Relaxed structures from a DFT study of an adatom of Ti on the Se face on free-standing monolayer MoSSe (Janus 2H)

They can include metastable forms and reference structures, such as a clean host or a free molecule. Learned potentials proposed many of the starting structures, and made any amorphous part.

A slab (Mo36S36Se36Ti, charge +2, net moment 2 μB), relaxed in r2SCAN+rVV10:
109
Lattice="19.4219 0 0 -9.7109 16.8198 0 0 0 19" pbc="T T F"
Ti 0.001 0 7.07
Se 0 1.946 8.664
Se 3.274 1.89 8.664
Se 6.497 1.874 8.697
Se 9.711 1.871 8.708
Se 12.925 1.874 8.697
Se 16.148 1.89 8.664
Se -1.636 4.708 8.686
Se 1.636 4.708 8.686
Se 4.872 4.689 8.697
Se 8.099 4.675 8.708
Se 11.324 4.675 8.708
Se 14.55 4.689 8.697
Se -3.241 7.486 8.707
Se 0 7.485 8.707
Se 3.242 7.486 8.707
Se 6.476 7.474 8.708
Se 9.711 7.468 8.708
Se 12.946 7.474 8.708
Se -4.848 10.269 8.707
Se -1.616 10.28 8.715
Se 1.617 10.28 8.715
Se 4.848 10.269 8.707
Se 8.086 10.256 8.697
Se 11.336 10.256 8.697
Se -6.451 13.049 8.686
Se 6.452 13.048 8.686
Se 9.712 13.039 8.664
Se -3.228 13.077 8.707
Se 0 13.079 8.715
Se 3.229 13.077 8.707
Se -8.025 15.847 8.665
Se 8.026 15.846 8.664
Se -4.815 15.882 8.686
Se -1.606 15.883 8.707
Se 1.607 15.883 8.707
Se 4.816 15.882 8.685
Mo 0 0 10.318
Mo 3.256 0.019 10.353
Mo 6.482 0.006 10.391
Mo 9.711 0.004 10.403
Mo 12.94 0.006 10.391
Mo 16.167 0.019 10.353
Mo 1.645 2.809 10.353
Mo 4.866 2.809 10.378
Mo 8.097 2.808 10.4
Mo 11.326 2.808 10.4
Mo 14.556 2.809 10.378
Mo 17.778 2.809 10.353
Mo 0 5.6 10.384
Mo 3.247 5.61 10.391
Mo 6.481 5.608 10.4
Mo 9.711 5.606 10.404
Mo 12.942 5.608 10.4
Mo 16.176 5.61 10.391
Mo -1.621 8.407 10.404
Mo 1.621 8.407 10.403
Mo 4.86 8.407 10.403
Mo 8.095 8.404 10.4
Mo 11.328 8.404 10.4
Mo 14.563 8.407 10.403
Mo -3.24 11.212 10.403
Mo 0 11.213 10.409
Mo 3.241 11.212 10.403
Mo 6.476 11.203 10.391
Mo 9.711 11.201 10.378
Mo 12.947 11.203 10.391
Mo -4.861 14.019 10.384
Mo -1.619 14.019 10.403
Mo 1.62 14.019 10.403
Mo 4.861 14.019 10.384
Mo 8.1 13.991 10.353
Mo 11.322 13.991 10.353
S 0 1.858 11.851
S 3.24 1.87 11.893
S 6.473 1.874 11.916
S 9.711 1.873 11.928
S 12.95 1.874 11.916
S 16.182 1.87 11.893
S -1.624 4.657 11.9
S 1.625 4.657 11.9
S 4.86 4.668 11.916
S 8.094 4.673 11.928
S 11.328 4.673 11.928
S 14.563 4.668 11.916
S -3.24 7.47 11.925
S 0 7.462 11.92
S 3.241 7.47 11.925
S 6.478 7.473 11.928
S 9.711 7.474 11.928
S 12.944 7.473 11.928
S -4.861 10.278 11.925
S -1.621 10.277 11.93
S 1.622 10.277 11.93
S 4.862 10.278 11.925
S 8.098 10.277 11.916
S 11.324 10.277 11.916
S -6.489 13.084 11.9
S -3.248 13.089 11.92
S 0 13.086 11.93
S 3.249 13.089 11.92
S 6.49 13.084 11.9
S 9.711 13.078 11.893
S -8.101 15.89 11.851
S -4.865 15.898 11.9
S -1.621 15.891 11.925
S 1.621 15.891 11.925
S 4.865 15.898 11.9
S 8.102 15.89 11.851

A slab (Mo36S36Se36Ti, net moment 4 μB), relaxed in r2SCAN+rVV10:
109
Lattice="19.4219 0 0 -9.7109 16.8198 0 0 0 19" pbc="T T F"
Ti 0.091 0.054 7.05
Se -0.024 1.983 8.618
Se -8.006 15.807 8.617
Se 8.048 15.859 8.613
Se 3.253 1.877 8.662
Se 6.487 1.869 8.707
Se 9.713 1.87 8.723
Se 12.937 1.876 8.719
Se 16.159 1.892 8.686
Se -1.638 4.701 8.714
Se 1.627 4.709 8.695
Se 4.863 4.682 8.707
Se 8.097 4.674 8.723
Se 11.328 4.675 8.731
Se 14.556 4.685 8.726
Se -3.241 7.483 8.733
Se -0.003 7.487 8.722
Se 3.239 7.487 8.719
Se 6.476 7.476 8.723
Se 9.713 7.472 8.731
Se 12.948 7.475 8.736
Se -4.85 10.271 8.732
Se -1.617 10.279 8.731
Se 1.618 10.282 8.725
Se 4.854 10.276 8.72
Se 8.093 10.265 8.719
Se 11.336 10.262 8.726
Se 9.718 13.047 8.685
Se -6.458 13.05 8.713
Se -3.228 13.072 8.722
Se 0.003 13.08 8.725
Se 3.235 13.08 8.716
Se 6.469 13.064 8.703
Se -4.819 15.873 8.695
Se -1.607 15.881 8.718
Se 1.616 15.885 8.72
Se 4.838 15.889 8.703
Mo 0.022 0.012 10.3
Mo 3.247 0.005 10.354
Mo 6.481 0 10.4
Mo 9.713 0 10.413
Mo 12.946 0.002 10.406
Mo 16.179 0.027 10.376
Mo 1.628 2.809 10.354
Mo 4.855 2.802 10.385
Mo 8.092 2.803 10.41
Mo 11.325 2.804 10.417
Mo 14.559 2.809 10.406
Mo 17.77 2.814 10.395
Mo -3.243 5.615 10.419
Mo 0 5.61 10.4
Mo 3.241 5.611 10.4
Mo 6.474 5.605 10.41
Mo 9.709 5.605 10.421
Mo 12.944 5.608 10.425
Mo -4.856 8.409 10.428
Mo -1.618 8.412 10.422
Mo 1.62 8.412 10.414
Mo 4.857 8.41 10.413
Mo 8.091 8.405 10.417
Mo 11.329 8.405 10.424
Mo -6.47 11.203 10.419
Mo -3.235 11.212 10.422
Mo 0.003 11.214 10.419
Mo 3.24 11.215 10.412
Mo 6.475 11.21 10.406
Mo 9.713 11.203 10.406
Mo -4.853 14.014 10.399
Mo -1.615 14.016 10.414
Mo 1.622 14.018 10.412
Mo 4.863 14.02 10.394
Mo 8.114 13.997 10.376
Mo 11.322 13.982 10.394
S 8.13 15.906 11.845
S 0 1.849 11.855
S 3.226 1.862 11.887
S 6.463 1.869 11.921
S 9.706 1.867 11.937
S 12.948 1.867 11.934
S 16.181 1.865 11.918
S -1.618 4.668 11.929
S 1.62 4.655 11.908
S 4.85 4.661 11.921
S 8.086 4.668 11.938
S 11.325 4.669 11.945
S 14.564 4.669 11.941
S -3.235 7.477 11.949
S 0.005 7.469 11.936
S 3.238 7.472 11.933
S 6.471 7.471 11.938
S 9.707 7.472 11.945
S -4.853 10.28 11.948
S -1.614 10.281 11.945
S 1.624 10.28 11.939
S 4.859 10.282 11.935
S 8.092 10.279 11.934
S 11.326 10.278 11.941
S -6.477 13.085 11.928
S -3.24 13.089 11.935
S 0.005 13.086 11.939
S 3.25 13.089 11.928
S 6.491 13.093 11.913
S 9.706 13.08 11.918
S -8.109 15.895 11.854
S -4.869 15.894 11.907
S -1.621 15.888 11.933
S 1.623 15.886 11.935
S 4.874 15.894 11.913
S 12.946 7.474 11.95

A slab (Mo36S36Se36Ti, net moment 4 μB), relaxed in r2SCAN+rVV10:
109
Lattice="19.4219 0 0 -9.7109 16.8198 0 0 0 19" pbc="T T F"
Ti -0.001 0 6.974
Se 0 1.904 8.747
Se -8.059 15.867 8.747
Se 8.063 15.869 8.747
Se 3.252 1.878 8.777
Se 6.484 1.872 8.804
Se 9.713 1.87 8.811
Se 12.941 1.872 8.806
Se 16.171 1.878 8.778
Se -1.627 4.684 8.8
Se 1.627 4.684 8.799
Se 4.863 4.678 8.804
Se 8.096 4.673 8.811
Se 11.328 4.674 8.812
Se 14.561 4.678 8.805
Se -3.238 7.479 8.808
Se 0 7.48 8.805
Se 3.239 7.479 8.808
Se 6.476 7.474 8.81
Se 9.712 7.472 8.811
Se 12.947 7.475 8.81
Se -4.853 10.276 8.808
Se -1.617 10.279 8.809
Se 1.618 10.279 8.809
Se 4.853 10.276 8.808
Se 8.091 10.27 8.804
Se 11.332 10.27 8.804
Se -6.467 13.069 8.798
Se -3.232 13.08 8.805
Se 0.001 13.081 8.809
Se 3.234 13.08 8.806
Se 6.469 13.069 8.799
Se 9.712 13.065 8.776
Se -4.839 15.887 8.798
Se -1.613 15.885 8.808
Se 1.616 15.885 8.809
Se 4.842 15.887 8.799
Mo 0.001 0 10.445
Mo 3.244 0.019 10.478
Mo 6.479 0.002 10.495
Mo 9.712 0.001 10.502
Mo 12.946 0.002 10.497
Mo 16.18 0.02 10.48
Mo 1.639 2.798 10.479
Mo 4.859 2.805 10.49
Mo 8.095 2.805 10.501
Mo 11.329 2.805 10.502
Mo 14.565 2.806 10.491
Mo 17.784 2.798 10.481
Mo -3.24 5.609 10.496
Mo 0.001 5.606 10.489
Mo 3.242 5.608 10.495
Mo 6.477 5.607 10.501
Mo 9.712 5.607 10.504
Mo 12.947 5.608 10.502
Mo -4.856 8.41 10.501
Mo -1.618 8.41 10.499
Mo 1.619 8.41 10.499
Mo 4.857 8.409 10.501
Mo 8.093 8.408 10.501
Mo 11.329 8.408 10.501
Mo -3.237 11.214 10.499
Mo 0.001 11.213 10.501
Mo 3.237 11.213 10.499
Mo 6.474 11.209 10.495
Mo 9.711 11.21 10.489
Mo 12.948 11.209 10.495
Mo -4.856 14.017 10.488
Mo -1.618 14.016 10.499
Mo 1.619 14.016 10.5
Mo 4.858 14.017 10.489
Mo 8.108 14.002 10.479
Mo 11.316 14.001 10.479
S 0.001 1.854 11.98
S 3.24 1.87 12.01
S 6.472 1.87 12.019
S 9.712 1.869 12.025
S 12.952 1.87 12.02
S 16.184 1.871 12.012
S -1.617 4.664 12.009
S 1.619 4.664 12.009
S 4.856 4.669 12.019
S 8.093 4.672 12.026
S 11.331 4.672 12.026
S 14.567 4.67 12.02
S -3.236 7.475 12.023
S 0 7.47 12.019
S 3.237 7.474 12.022
S 6.475 7.475 12.024
S 9.712 7.476 12.026
S 12.948 7.476 12.025
S -4.856 10.28 12.022
S -1.619 10.279 12.023
S 1.62 10.279 12.023
S 4.857 10.28 12.023
S 8.095 10.28 12.019
S 11.327 10.28 12.018
S -6.48 13.086 12.008
S -3.242 13.085 12.019
S 0.001 13.083 12.023
S 3.243 13.085 12.019
S 6.482 13.086 12.009
S 9.712 13.079 12.01
S -8.103 15.892 11.978
S -4.862 15.889 12.008
S -1.619 15.886 12.022
S 1.621 15.886 12.023
S 4.864 15.889 12.01
S 8.105 15.892 11.979

A slab (Mo36S36Se36Ti, net moment 2 μB), relaxed in r2SCAN+rVV10:
109
Lattice="19.4219 0 0 -9.7109 16.8198 0 0 0 19" pbc="T T F"
Ti 19.382 0.03 7.101
Se -7.998 15.846 8.542
Se 7.971 15.821 8.538
Se 3.259 1.879 8.64
Se 16.165 1.883 8.63
Se 0.005 1.963 8.616
Se 9.711 13.05 8.633
Se 6.487 1.874 8.675
Se 9.711 1.869 8.683
Se 12.935 1.871 8.671
Se -1.632 4.704 8.658
Se 1.637 4.699 8.664
Se 4.866 4.683 8.674
Se 8.096 4.673 8.684
Se 11.326 4.673 8.682
Se 14.559 4.684 8.67
Se -3.239 7.487 8.675
Se 0.002 7.485 8.677
Se 3.241 7.484 8.681
Se 6.475 7.474 8.684
Se 9.711 7.471 8.683
Se 12.948 7.474 8.68
Se -4.848 10.274 8.675
Se -1.616 10.28 8.681
Se 1.618 10.279 8.684
Se 4.851 10.273 8.681
Se 8.086 10.263 8.672
Se 11.335 10.264 8.671
Se -6.461 13.059 8.66
Se -3.23 13.078 8.675
Se 0 13.08 8.682
Se 3.229 13.075 8.675
Se 6.462 13.056 8.662
Se -4.823 15.882 8.657
Se -1.61 15.883 8.68
Se 1.609 15.882 8.678
Se 4.82 15.879 8.654
Mo -0.001 0.018 10.273
Mo 3.255 0.011 10.327
Mo 16.169 0.014 10.315
Mo 1.645 2.81 10.337
Mo 14.565 2.805 10.35
Mo 17.779 2.811 10.328
Mo 8.107 13.98 10.339
Mo 11.316 13.989 10.334
Mo 6.48 0.002 10.364
Mo 9.711 0.001 10.374
Mo 12.943 0 10.362
Mo 4.859 2.808 10.356
Mo 8.096 2.805 10.374
Mo 11.328 2.804 10.371
Mo -3.24 5.616 10.361
Mo 0.001 5.607 10.355
Mo 3.245 5.613 10.367
Mo 6.478 5.607 10.374
Mo 9.712 5.606 10.376
Mo 12.947 5.607 10.37
Mo -4.855 8.411 10.37
Mo -1.619 8.411 10.37
Mo 1.619 8.411 10.373
Mo 4.857 8.409 10.376
Mo 8.093 8.406 10.373
Mo 11.33 8.406 10.37
Mo -6.468 11.207 10.362
Mo -3.237 11.212 10.37
Mo 0 11.213 10.375
Mo 3.237 11.212 10.373
Mo 6.471 11.206 10.367
Mo 9.709 11.204 10.35
Mo -4.856 14.018 10.353
Mo -1.618 14.015 10.371
Mo 1.618 14.015 10.371
Mo 4.855 14.015 10.352
S 0 1.856 11.819
S -8.118 15.895 11.801
S 8.118 15.894 11.802
S 3.235 1.864 11.867
S 6.47 1.87 11.888
S 9.713 1.869 11.897
S 12.956 1.869 11.884
S 16.19 1.863 11.859
S -1.621 4.663 11.87
S 1.621 4.665 11.876
S 4.856 4.668 11.891
S 8.094 4.672 11.899
S 11.332 4.671 11.897
S 14.57 4.667 11.883
S -3.237 7.475 11.893
S -0.001 7.468 11.889
S 3.237 7.475 11.897
S 6.476 7.475 11.898
S 9.713 7.476 11.897
S 12.949 7.475 11.894
S -4.856 10.28 11.893
S -1.62 10.278 11.895
S 1.619 10.278 11.898
S 4.857 10.28 11.897
S 8.096 10.28 11.888
S 11.328 10.282 11.884
S -6.487 13.086 11.872
S -3.245 13.086 11.887
S 0 13.083 11.897
S 3.244 13.086 11.889
S 6.483 13.086 11.877
S 9.714 13.076 11.867
S -4.867 15.89 11.874
S -1.621 15.885 11.894
S 1.622 15.886 11.893
S 4.871 15.891 11.867

A slab (Mo36S36Se36Ti, net moment 4 μB), relaxed in r2SCAN+rVV10:
109
Lattice="19.4219 0 0 -9.7109 16.8198 0 0 0 19" pbc="T T F"
Ti 17.811 0.934 6.884
Se -0.018 1.858 8.891
Se 3.243 1.872 8.893
Se 6.477 1.87 8.894
Se 9.711 1.87 8.893
Se 12.945 1.872 8.891
Se 16.207 1.858 8.89
Se -1.617 4.675 8.889
Se 1.625 4.675 8.892
Se 4.859 4.674 8.895
Se 8.094 4.674 8.894
Se 11.329 4.674 8.894
Se 14.563 4.675 8.892
Se -3.236 7.475 8.895
Se 0.002 7.475 8.895
Se 3.24 7.477 8.893
Se 6.476 7.475 8.894
Se 9.712 7.476 8.894
Se 12.949 7.477 8.893
Se -4.854 10.28 8.894
Se -1.617 10.28 8.893
Se 1.62 10.279 8.893
Se 4.857 10.278 8.893
Se 8.094 10.277 8.894
Se 11.331 10.278 8.893
Se -6.474 13.083 8.895
Se -3.235 13.083 8.893
Se 0.001 13.083 8.893
Se 3.24 13.083 8.894
Se 6.476 13.077 8.892
Se 9.713 13.078 8.892
Se -8.089 15.885 8.889
Se -4.855 15.887 8.896
Se -1.617 15.886 8.894
Se 1.621 15.887 8.894
Se 4.855 15.885 8.888
Se 8.094 15.909 8.89
Mo 3.237 0.003 10.586
Mo 6.476 0.001 10.585
Mo 9.712 0.001 10.584
Mo 12.951 0.003 10.584
Mo -1.617 2.816 10.6
Mo 1.627 2.808 10.59
Mo 4.86 2.804 10.585
Mo 8.094 2.805 10.585
Mo 11.328 2.804 10.584
Mo 14.561 2.808 10.589
Mo -3.237 5.605 10.585
Mo 0.003 5.605 10.585
Mo 3.24 5.609 10.585
Mo 6.476 5.608 10.586
Mo 9.712 5.608 10.585
Mo 12.948 5.609 10.584
Mo -4.854 8.411 10.584
Mo -1.617 8.411 10.584
Mo 1.621 8.411 10.584
Mo 4.857 8.41 10.585
Mo 8.094 8.41 10.585
Mo 11.331 8.41 10.585
Mo -6.472 11.213 10.585
Mo -3.235 11.214 10.584
Mo 0.001 11.214 10.583
Mo 3.239 11.213 10.584
Mo 6.475 11.211 10.584
Mo 9.713 11.211 10.585
Mo -8.093 14.017 10.585
Mo -4.854 14.017 10.585
Mo -1.617 14.017 10.584
Mo 1.62 14.017 10.583
Mo 4.86 14.017 10.584
Mo 8.094 14.01 10.589
Mo -9.699 16.814 10.6
Mo 6.465 16.814 10.599
S 0.006 1.872 12.114
S 3.241 1.873 12.109
S 6.477 1.869 12.109
S 9.712 1.869 12.108
S 12.947 1.873 12.108
S 16.182 1.872 12.113
S -1.617 4.682 12.115
S 1.624 4.673 12.109
S 4.858 4.674 12.108
S 8.094 4.673 12.109
S 11.33 4.673 12.107
S 14.564 4.673 12.108
S -3.236 7.476 12.106
S 0.002 7.476 12.106
S 3.239 7.477 12.108
S 6.476 7.476 12.108
S 9.712 7.476 12.108
S 12.949 7.477 12.108
S -4.853 10.279 12.107
S -1.617 10.28 12.107
S 1.62 10.28 12.107
S 4.856 10.279 12.108
S 8.094 10.278 12.107
S 11.331 10.279 12.108
S -6.473 13.082 12.107
S -3.235 13.082 12.107
S 0.002 13.083 12.107
S 3.239 13.082 12.106
S 6.477 13.079 12.108
S 9.71 13.079 12.109
S -8.083 15.881 12.116
S -4.854 15.887 12.107
S -1.617 15.886 12.107
S 1.62 15.887 12.106
S 4.849 15.881 12.114
S 8.094 15.881 12.114

A slab (Mo36S36Se36Ti, charge +1, net moment 3 μB), relaxed in r2SCAN+rVV10:
109
Lattice="19.4219 0 0 -9.7109 16.8198 0 0 0 19" pbc="T T F"
Ti 0.048 0.02 7.041
Se 8.004 15.834 8.638
Se 0.008 1.944 8.687
Se 3.264 1.883 8.703
Se 6.49 1.873 8.734
Se 9.711 1.87 8.742
Se 12.932 1.872 8.731
Se 16.159 1.883 8.698
Se -1.632 4.698 8.722
Se 1.634 4.7 8.723
Se 4.868 4.683 8.734
Se 8.097 4.674 8.742
Se 11.325 4.674 8.74
Se 14.556 4.685 8.729
Se -3.239 7.484 8.738
Se 0.001 7.484 8.738
Se 3.241 7.484 8.74
Se 6.475 7.474 8.741
Se 9.711 7.47 8.739
Se 12.947 7.475 8.739
Se -4.849 10.272 8.738
Se -1.616 10.28 8.744
Se 1.618 10.279 8.745
Se 4.85 10.272 8.74
Se 8.088 10.263 8.731
Se 11.335 10.263 8.729
Se -6.457 13.057 8.722
Se -3.229 13.078 8.738
Se 0.001 13.08 8.745
Se 3.229 13.077 8.738
Se 6.456 13.054 8.72
Se 9.711 13.053 8.697
Se -8.022 15.854 8.691
Se -4.822 15.884 8.723
Se -1.609 15.884 8.741
Se 1.61 15.884 8.74
Se 4.823 15.883 8.721
Mo 19.421 -0.001 10.328
Mo 3.253 0.017 10.394
Mo 6.482 0.004 10.426
Mo 9.712 0.002 10.435
Mo 12.942 0.004 10.424
Mo 16.173 0.015 10.39
Mo 1.641 2.807 10.393
Mo 4.862 2.807 10.417
Mo 8.096 2.806 10.433
Mo 11.328 2.806 10.431
Mo 14.561 2.808 10.411
Mo 17.779 2.804 10.393
Mo 0 5.603 10.417
Mo 3.244 5.61 10.426
Mo 6.479 5.608 10.433
Mo 9.712 5.607 10.434
Mo 12.945 5.607 10.43
Mo 16.179 5.61 10.423
Mo -4.857 8.409 10.432
Mo -1.619 8.409 10.433
Mo 1.62 8.409 10.434
Mo 4.858 8.409 10.435
Mo 8.095 8.406 10.431
Mo 11.329 8.406 10.429
Mo -3.238 11.212 10.433
Mo 0 11.213 10.437
Mo 3.239 11.212 10.434
Mo 6.475 11.206 10.424
Mo 9.712 11.206 10.41
Mo 12.949 11.205 10.423
Mo -4.857 14.018 10.417
Mo -1.618 14.018 10.434
Mo 1.619 14.018 10.434
Mo 4.858 14.018 10.416
Mo 8.1 13.998 10.388
Mo 11.319 13.995 10.393
S -0.002 1.845 11.88
S 3.237 1.869 11.932
S 12.952 1.873 11.947
S 16.184 1.868 11.925
S -1.621 4.659 11.933
S 1.621 4.661 11.935
S 14.565 4.668 11.946
S 8.099 10.28 11.946
S 11.326 10.279 11.946
S -6.486 13.085 11.934
S 6.488 13.088 11.933
S 9.71 13.082 11.925
S -8.113 15.895 11.88
S -4.863 15.892 11.936
S 4.867 15.894 11.934
S 8.113 15.897 11.873
S 6.473 1.872 11.95
S 9.713 1.872 11.958
S 4.858 4.669 11.95
S 8.095 4.673 11.959
S 11.33 4.673 11.957
S -3.238 7.472 11.955
S 0 7.465 11.951
S 3.239 7.473 11.957
S 6.478 7.475 11.958
S 9.713 7.475 11.957
S 12.946 7.474 11.955
S -4.859 10.278 11.954
S -1.62 10.277 11.958
S 1.621 10.277 11.959
S 4.86 10.28 11.956
S -3.245 13.086 11.951
S 0 13.084 11.959
S 3.247 13.087 11.951
S -1.619 15.888 11.957
S 1.622 15.888 11.957

A slab (Mo36S36Se36Ti, charge +1, net moment 3 μB), relaxed in r2SCAN+rVV10:
109
Lattice="19.4219 0 0 -9.7109 16.8198 0 0 0 19" pbc="T T F"
Ti 17.805 0.936 6.957
Se -0.011 1.863 8.835
Se 3.251 1.869 8.804
Se 6.48 1.867 8.805
Se 9.709 1.867 8.807
Se 12.937 1.869 8.807
Se 16.199 1.863 8.835
Se -1.618 4.675 8.821
Se 1.625 4.684 8.806
Se 4.86 4.675 8.802
Se 8.094 4.672 8.802
Se 11.327 4.674 8.804
Se 14.561 4.684 8.808
Se -3.237 7.477 8.815
Se 0 7.478 8.814
Se 3.238 7.48 8.806
Se 6.474 7.475 8.802
Se 9.711 7.475 8.802
Se 12.948 7.479 8.807
Se -4.853 10.279 8.811
Se -1.617 10.279 8.815
Se 1.617 10.28 8.812
Se 4.852 10.277 8.806
Se 8.092 10.274 8.802
Se 11.333 10.275 8.805
Se -6.471 13.08 8.81
Se -3.234 13.081 8.813
Se 0.002 13.082 8.815
Se 3.237 13.082 8.814
Se 6.468 13.071 8.806
Se 9.718 13.071 8.804
Se -8.09 15.885 8.817
Se -4.852 15.885 8.811
Se -1.616 15.883 8.811
Se 1.619 15.885 8.814
Se 4.856 15.885 8.82
Se 8.093 15.9 8.834
Mo 3.239 0.002 10.501
Mo 6.477 0.002 10.5
Mo 9.711 0.002 10.502
Mo 12.949 0.003 10.505
Mo -1.617 2.823 10.534
Mo 1.635 2.812 10.492
Mo 4.862 2.806 10.495
Mo 8.094 2.806 10.496
Mo 11.326 2.806 10.497
Mo 14.553 2.812 10.495
Mo 0.003 5.607 10.505
Mo 3.242 5.61 10.496
Mo 6.477 5.608 10.493
Mo 9.71 5.608 10.494
Mo 12.944 5.61 10.497
Mo 16.183 5.606 10.506
Mo -1.618 8.409 10.506
Mo 1.621 8.41 10.502
Mo 4.858 8.409 10.497
Mo 8.093 8.408 10.493
Mo 11.328 8.409 10.496
Mo 14.564 8.41 10.502
Mo -3.237 11.213 10.505
Mo 0.001 11.213 10.506
Mo 3.239 11.212 10.502
Mo 6.474 11.208 10.496
Mo 9.711 11.208 10.494
Mo 12.947 11.211 10.499
Mo -8.092 14.014 10.501
Mo -4.855 14.016 10.503
Mo -1.617 14.017 10.505
Mo 1.621 14.017 10.506
Mo 4.858 14.015 10.505
Mo 8.094 14 10.492
Mo -9.693 16.81 10.532
Mo 6.459 16.81 10.534
S 0.018 1.877 12.033
S 3.244 1.877 12.021
S 6.477 1.872 12.021
S 9.71 1.873 12.023
S 12.944 1.878 12.024
S 16.172 1.877 12.034
S -1.617 4.689 12.043
S 1.63 4.673 12.022
S 4.861 4.675 12.018
S 8.093 4.675 12.019
S 11.325 4.675 12.02
S 14.556 4.673 12.024
S -3.241 7.476 12.028
S 0.005 7.476 12.028
S 3.242 7.475 12.022
S 6.477 7.474 12.019
S 9.709 7.475 12.019
S 12.943 7.476 12.023
S -4.858 10.278 12.026
S -1.618 10.279 12.029
S 1.622 10.278 12.027
S 4.859 10.275 12.023
S 8.093 10.274 12.018
S 11.327 10.276 12.021
S -6.474 13.079 12.024
S -3.237 13.083 12.028
S 0.002 13.083 12.029
S 3.24 13.079 12.028
S 6.481 13.073 12.022
S 9.708 13.073 12.02
S -8.076 15.876 12.039
S -4.852 15.888 12.024
S -1.618 15.888 12.026
S 1.618 15.889 12.027
S 4.843 15.877 12.042
S 8.094 15.868 12.033

A slab (Mo36S36Se36Ti, charge +1, net moment 1 μB), relaxed in r2SCAN+rVV10:
109
Lattice="19.4219 0 0 -9.7109 16.8198 0 0 0 19" pbc="T T F"
Ti 9.704 16.796 7.094
Se 0.018 1.933 8.631
Se 16.154 1.883 8.638
Se 9.71 13.052 8.634
Se 7.965 15.817 8.556
Se -8.013 15.865 8.633
Se 3.27 1.886 8.654
Se 6.493 1.875 8.683
Se 9.71 1.87 8.689
Se 12.929 1.872 8.674
Se -1.631 4.697 8.661
Se 1.638 4.698 8.667
Se 4.871 4.684 8.682
Se 8.097 4.675 8.688
Se 11.325 4.674 8.684
Se 14.555 4.686 8.67
Se -3.238 7.485 8.676
Se 0.002 7.482 8.68
Se 3.242 7.483 8.685
Se 6.475 7.474 8.686
Se 9.711 7.47 8.682
Se 12.948 7.475 8.679
Se -4.846 10.272 8.676
Se -1.615 10.28 8.686
Se 1.617 10.279 8.688
Se 4.847 10.27 8.683
Se 8.086 10.262 8.671
Se 11.337 10.263 8.668
Se 6.447 13.05 8.658
Se -6.453 13.057 8.66
Se -3.228 13.081 8.682
Se -0.001 13.081 8.69
Se 3.225 13.076 8.681
Se -4.819 15.889 8.67
Se -1.608 15.886 8.688
Se 1.607 15.883 8.686
Se 4.814 15.881 8.662
Mo 3.261 0.022 10.346
Mo 16.162 0.014 10.329
Mo 1.648 2.809 10.343
Mo 17.777 2.803 10.331
Mo 9.712 11.207 10.347
Mo 8.091 13.995 10.321
Mo 11.322 13.995 10.328
Mo 9.711 16.812 10.298
Mo 6.484 0.005 10.374
Mo 9.712 0.003 10.382
Mo 12.94 0.003 10.369
Mo 4.866 2.809 10.367
Mo 8.098 2.808 10.381
Mo 11.327 2.807 10.376
Mo 14.559 2.808 10.351
Mo -3.242 5.612 10.362
Mo 0.002 5.6 10.359
Mo 3.245 5.61 10.371
Mo 6.481 5.61 10.38
Mo 9.713 5.609 10.379
Mo 12.945 5.609 10.371
Mo -4.856 8.409 10.371
Mo -1.62 8.408 10.373
Mo 1.62 8.408 10.377
Mo 4.858 8.409 10.379
Mo 8.095 8.408 10.373
Mo 11.33 8.408 10.37
Mo -6.471 11.206 10.361
Mo -3.238 11.212 10.374
Mo 0 11.212 10.381
Mo 3.237 11.212 10.378
Mo 6.473 11.205 10.365
Mo -4.858 14.02 10.36
Mo -1.619 14.018 10.379
Mo 1.617 14.017 10.379
Mo 4.855 14.017 10.358
S -0.003 1.852 11.825
S -8.103 15.889 11.829
S 8.102 15.891 11.817
S 3.24 1.871 11.883
S 6.477 1.874 11.9
S 9.715 1.873 11.905
S 12.953 1.874 11.891
S 16.183 1.87 11.865
S -1.624 4.657 11.872
S 1.622 4.662 11.882
S 4.86 4.673 11.898
S 8.097 4.676 11.906
S 11.333 4.675 11.901
S 14.567 4.669 11.886
S -3.239 7.471 11.894
S -0.001 7.463 11.892
S 3.239 7.473 11.901
S 6.479 7.478 11.903
S 9.714 7.479 11.899
S 12.947 7.476 11.896
S -4.859 10.278 11.894
S -1.622 10.276 11.9
S 1.619 10.276 11.903
S 4.86 10.28 11.899
S 8.1 10.283 11.887
S 11.326 10.283 11.884
S -6.489 13.084 11.872
S -3.247 13.085 11.894
S -0.001 13.082 11.904
S 3.245 13.086 11.895
S 6.487 13.087 11.874
S 9.709 13.084 11.858
S -4.859 15.892 11.885
S -1.618 15.887 11.904
S 1.621 15.888 11.903
S 4.864 15.893 11.878
